Relaxed surfaces of V5S9 (C2/m)

Miller indices refer to the conventional cell with roughly a = 12.9 Å, b = 3.3 Å, c = 23.6 Å, beta = 102.3°. A slab's termination, or an adsorbate's site, needn't be the most stable one. Unless it was free, the lattice is the bulk crystal's, which may come from another functional.

A (11-2) slab (72 S and 40 V atoms, net moment 56 μB), relaxed in r2SCAN with the first 49 atoms held:
112
Lattice="6.6974 0 0 0.5615 23.8675 0 0 0 29.0274" pbc="T T F"
S 4.356 22.783 11.946
S 1.981 1.986 12.129
V 6.008 5.718 12.23
V 2.752 17.532 12.155
S 3.242 9.427 12.3
S 1.541 12.415 12.495
V 2.031 4.31 12.64
V 5.473 16.123 12.566
S 2.803 19.856 12.666
S 0.989 22.926 12.849
S 1.438 6.648 12.987
V 6.685 1.22 13.198
S 6.632 9.648 13.236
V 3.537 13.231 13.193
S 0.802 17.084 13.303
S 5.994 20.209 13.578
S 6.521 3.784 13.704
S 4.989 6.876 13.966
V 1.979 10.583 13.972
S 5.666 14.29 13.978
V 5.608 22.517 13.972
S 4.134 17.382 14.24
S 4.662 0.957 14.366
S 3.156 4.082 14.641
S 4.024 11.518 14.708
V 3.971 19.946 14.747
V 0.421 7.935 14.751
S 2.52 14.518 14.958
S 3.531 22.108 15.095
S 1.155 1.31 15.278
V 1.927 16.857 15.304
V 5.182 5.043 15.379
S 2.417 8.752 15.449
S 0.716 11.739 15.644
V 4.648 15.448 15.715
V 1.206 3.634 15.79
S 1.977 19.181 15.815
S 6.861 22.251 15.998
S 0.613 5.973 16.136
V 5.86 0.545 16.347
V 2.711 12.556 16.342
S 5.806 8.973 16.385
S 6.674 16.409 16.452
S 5.169 19.534 16.727
S 5.696 3.109 16.853
S 4.164 6.201 17.115
V 1.154 9.908 17.121
S 4.841 13.615 17.127
V 4.783 21.842 17.121
S 7.182 21.689 6.93
S 6.602 1.725 7.614
S 5.702 18.636 7.921
S 4.944 5.337 8.111
S 1.732 6.498 8.117
V 7.094 23.541 8.07
S 4.344 15.832 8.562
V 5.732 20.925 8.665
S 2.736 2.718 8.855
S 5.103 23.244 8.884
V 6.648 5.993 9.204
S 3.029 12.731 9.184
V 3.784 18.187 9.2
V 2.926 4.858 9.333
S 3.603 20.523 9.473
V 6.214 16.834 9.566
S 1.833 23.436 9.748
S 1.204 10.067 9.856
V 0.895 1.852 10.033
S 1.692 17.658 9.999
V 4.391 14.204 10.218
S 0.622 4.343 10.502
S 6.866 20.78 10.536
S 6.01 7.541 10.634
S 6.55 14.882 10.803
V 6.423 23.214 10.879
V 2.712 11.302 10.986
S 5.514 1.619 11.165
S 5.008 18.076 11.154
S 3.911 4.887 11.421
S 4.822 12.183 11.554
V 1.181 8.725 11.659
V 4.774 20.599 11.655
S 3.243 15.213 11.819
S 3.805 0.366 17.45
S 3.336 16.624 17.434
V 3.079 19.188 17.696
S 2.317 3.439 17.923
V 6.239 7.24 17.853
S 3.245 10.839 17.89
S 1.627 13.884 18.217
S 0.546 0.571 18.328
V 0.939 16.201 18.441
S 2.833 21.185 18.399
S 1.63 8.063 18.634
V 4.337 4.406 18.663
V 0.227 2.895 18.759
V 3.889 14.67 18.782
S 6.654 11.121 18.864
V 5.224 0.321 19.125
S 1.624 18.199 19.246
S 6.586 5.287 19.303
S 4.961 8.472 19.431
V 2.073 11.832 19.491
S 5.768 15.749 19.512
S 5.681 22.156 19.621
V 0.456 9.227 20.1
S 5.099 2.329 20.184
S 3.564 13.27 20.508
V 5.431 6.671 20.59
S 3.64 5.498 20.753
S 1.999 10.446 21.246
S 6.771 7.657 21.954

A (110) slab (72 S and 40 V atoms, net moment 56 μB), relaxed in r2SCAN:
112
Lattice="6.6974 0 0 -1.089 23.3811 0 0 0 27.4856" pbc="T T F"
S 2.348 12.866 6.891
S 3.665 18.302 7.113
S 0.627 4.898 7.242
S 0.804 0.866 7.329
S 5.477 15.239 7.309
S 4.056 5.695 7.835
V 3.678 14.163 7.925
V 0.63 2.867 8.099
S 0.375 10.658 8.256
V 2.143 18.048 8.594
S 1.257 7.602 8.732
S 2.481 15.804 8.789
V 4.782 16.895 8.787
S 4.815 21.458 8.752
V 6.005 6.401 8.867
S 5.36 2.633 8.96
V 5.998 0.311 9.134
V 2.259 5.487 9.079
V 1.962 11.907 9.149
S 0.015 18.24 9.275
S 4.154 12.834 9.591
S 2.067 3.133 9.706
S 5.063 8.273 9.834
S 3.899 0.145 10.137
V 0.453 9.517 10.24
S 0.824 13.411 10.232
S 3.379 18.752 10.35
V 3.4 21.376 10.502
S -0.205 5.245 10.712
S 2.501 10.465 10.828
V 2.916 14.507 10.825
S 4.923 15.773 10.882
S 0.484 0.547 11.031
V -0.028 2.816 11.004
S 3.121 5.899 11.236
S 1.282 20.882 11.324
V 1.145 18.472 11.461
S 5.85 10.927 11.564
V 5.198 7.004 11.794
S 4.605 2.826 12.043
S 1.672 16.131 11.982
S 0.713 7.999 12.174
V 1.19 11.95 12.213
V 5.101 0.55 12.257
V 3.812 17.201 12.329
S 4.461 21.482 12.377
V 1.335 5.707 12.678
S 3.166 13.219 12.717
S -0.83 18.358 12.773
S 1.257 3.336 12.895
S 4.11 8.478 13.2
S 2.977 0.235 13.265
V 6.221 9.576 13.401
S -0.031 13.678 13.395
V 2.301 21.33 13.524
S 2.437 18.834 13.617
S 5.743 5.537 13.869
V 5.879 3.041 13.962
S 1.514 10.692 14.091
V 1.958 14.795 14.084
S 6.292 0.754 14.22
S 4.07 15.893 14.286
S 0.226 21.035 14.59
S 2.312 6.013 14.713
S 5.014 11.152 14.768
V 0.147 18.664 14.807
S 3.719 2.889 15.108
V 4.168 0.44 15.229
V 4.367 7.17 15.157
V 0.292 12.421 15.272
S 0.77 16.371 15.311
S 3.575 21.544 15.442
S -0.19 8.24 15.503
V 2.982 17.366 15.692
S 2.33 13.443 15.922
V 0.338 5.899 16.024
S 0.2 3.489 16.162
S 5.059 18.472 16.249
S 2.088 0.443 16.454
V 1.51 21.555 16.481
S 3.256 8.598 16.604
V 5.264 9.863 16.661
S 5.678 13.906 16.658
S 1.687 19.126 16.774
V 4.78 2.995 16.984
S 4.801 5.619 17.135
V 1.03 14.853 17.246
S 5.37 0.845 17.348
S 0.658 10.96 17.253
S 3.117 16.098 17.652
S -0.585 21.238 17.78
S 4.026 11.537 17.895
S 1.467 6.131 18.211
V -0.48 12.464 18.337
V 3.271 0.678 18.352
V -0.776 18.884 18.406
S 2.82 21.738 18.525
V 2.175 17.97 18.619
S 3.365 2.913 18.734
V 3.398 7.476 18.699
S 5.699 8.567 18.697
S 0.226 16.769 18.754
V 6.037 6.323 18.891
S 1.107 13.713 19.23
V 0.852 21.504 19.387
V 4.501 10.208 19.56
S 4.124 18.675 19.651
S 1.767 0.123 20.157
S 2.703 9.132 20.177
S 0.856 19.473 20.244
S 4.515 6.069 20.373
S 5.832 11.505 20.595
